Relaxed point defects in BeSiAs2 (I-42d)

Each is one defect in a periodic cell, named by the atoms that it adds and removes. Nearby atoms may have rearranged, and its site needn't be the most stable one. Unless it was free, the lattice is the bulk crystal's, which may come from another functional.

One interstitial H atom (As24Be12HSi12, charge +1), loosely relaxed in HSE06:
49
Lattice="2.667 -8.0009 -5.3236 2.667 8.0009 -5.3236 8.0009 -2.667 5.3236" pbc="T T T"
Be 5.332 -2.662 -7.999
Be 5.25 2.707 -7.951
Si 8.083 -0.031 -7.894
As 3.991 -3.888 -6.651
As 6.65 -1.42 -6.646
As 3.981 1.422 -6.642
Si 5.419 -5.245 -5.369
Be 8.008 -2.644 -5.326
Si 5.324 0.01 -5.316
Si 10.662 0.005 -5.297
Be 7.982 2.675 -5.318
Si 5.295 5.327 -5.317
H 3.74 -7.602 -4.842
As 6.785 -3.952 -3.968
As 12.039 -4.025 -3.974
As 3.901 -1.322 -3.982
As 9.233 -1.321 -3.982
As 6.746 1.344 -3.991
As 3.89 3.991 -3.985
As 4.107 -6.485 -3.816
Be 8.006 -5.325 -2.662
Si 10.643 -2.657 -2.653
Si 5.324 -2.646 -2.653
Be 2.645 0.015 -2.674
Be 7.978 0.005 -2.668
Si 10.625 2.645 -2.683
Si 5.329 2.672 -2.663
Be 7.969 5.324 -2.689
As 9.279 -9.39 -1.367
As 1.312 -1.27 -1.372
As 6.697 -6.55 -1.288
As 3.988 -4.081 -1.324
As 9.324 -4.086 -1.322
As 6.656 -1.229 -1.322
As 3.996 1.239 -1.335
As 9.311 1.232 -1.33
As 6.653 4.099 -1.328
Be 10.408 5.144 -0.202
Be 10.664 -5.313 0.002
Si 7.987 -2.661 -0.004
Be 5.326 0.007 0.002
Be 10.647 0.004 -0.003
Si 7.967 2.65 -0.012
As 9.417 -6.649 1.326
As 6.561 -3.996 1.324
As 4.074 -1.333 1.312
As 9.409 -1.327 1.327
As 6.561 1.33 1.342
Si 8.004 0.008 2.656

One interstitial H atom (As24Be12HSi12, atomic moments summing to 0.4 μB), relaxed in HSE06:
49
Lattice="2.667 -8.0009 -5.3236 2.667 8.0009 -5.3236 8.0009 -2.667 5.3236" pbc="T T T"
Be 5.325 -2.666 -7.991
Si 8.059 -0.005 -7.912
Be 5.27 2.72 -7.924
As 3.995 -3.903 -6.649
As 6.654 -1.418 -6.645
As 3.984 1.418 -6.638
Si 5.418 -5.252 -5.332
Be 2.669 -2.662 -5.32
Be 8.022 -2.63 -5.33
Si 5.33 0.005 -5.311
Si 10.689 -0.016 -5.308
Be 7.989 2.668 -5.328
Si 5.287 5.348 -5.319
H 3.495 -7.425 -4.892
As 12.056 -4.028 -3.995
As 6.815 -3.941 -3.983
As 3.91 -1.332 -3.978
As 9.251 -1.323 -3.983
As 6.754 1.341 -3.984
As 3.891 3.997 -3.981
As 4.165 -6.38 -3.705
Be 8.002 -5.332 -2.66
Si 5.332 -2.672 -2.653
Si 10.661 -2.668 -2.663
Be 2.642 -0.001 -2.667
Be 7.987 -0.004 -2.664
Si 10.65 2.626 -2.698
Si 5.323 2.667 -2.661
Be 7.955 5.324 -2.712
As 9.264 -9.423 -1.393
As 1.298 -1.286 -1.382
As 6.693 -6.565 -1.287
As 3.986 -4.08 -1.307
As 9.334 -4.092 -1.324
As 6.658 -1.241 -1.321
As 3.987 1.238 -1.331
As 9.319 1.233 -1.331
As 6.658 4.094 -1.332
Be 10.436 5.133 -0.231
Si 7.99 -2.672 -0.004
Be 5.322 0 0.001
Be 10.651 0 0.002
Si 7.975 2.651 -0.008
As 9.438 -6.685 1.32
As 6.565 -4.006 1.323
As 4.051 -1.32 1.31
As 9.413 -1.334 1.33
As 6.562 1.322 1.342
Si 7.995 -0.01 2.66

One interstitial H atom (As24Be12HSi12, charge -1), loosely relaxed in HSE06:
49
Lattice="2.667 -8.0009 -5.3236 2.667 8.0009 -5.3236 8.0009 -2.667 5.3236" pbc="T T T"
Be 5.332 -2.666 -7.972
Si 7.997 -0.012 -7.991
As 6.687 -1.448 -6.653
As 4.024 1.396 -6.681
As 4.013 -3.875 -6.601
Si 5.312 -5.345 -5.328
Be 8.03 -2.7 -5.343
Si 5.34 -0.024 -5.337
Be 7.981 2.648 -5.324
Si 5.302 5.304 -5.322
As 3.897 -6.7 -4.011
As 6.736 -3.999 -3.999
As 12.09 -4.008 -3.995
As 3.894 -1.334 -3.991
As 9.252 -1.349 -4.01
As 6.74 1.322 -3.989
As 3.889 3.961 -3.985
Be 2.665 -5.351 -2.699
Be 7.93 -5.332 -2.663
Si 5.312 -2.675 -2.675
Si 10.664 -2.687 -2.679
Be 2.635 -0.029 -2.67
Be 8.001 -0.025 -2.688
Si 10.641 2.635 -2.674
Si 5.342 2.674 -2.648
As 9.434 -9.323 -1.453
As 9.319 -4.12 -1.357
As 3.961 1.241 -1.362
As 6.651 -6.599 -1.313
As 3.981 -4.107 -1.339
As 1.303 -1.271 -1.33
As 6.652 -1.256 -1.341
As 9.33 1.196 -1.339
As 6.724 4.061 -1.318
Si 8.037 -8.058 -0.061
Be 10.645 -5.339 0.01
Si 7.984 -2.706 -0.025
Be 10.679 -0.063 -0.031
Be 5.262 -0.021 -0.036
Si 8.005 2.563 0.074
As 9.401 -6.688 1.315
As 6.556 -4.014 1.33
As 4.071 -1.36 1.322
As 9.443 -1.414 1.276
As 6.402 1.346 1.299
H 9.028 1.231 1.38
Si 8.189 0.265 2.366
Be 5.362 -2.645 2.68
Be 7.942 -2.65 5.264
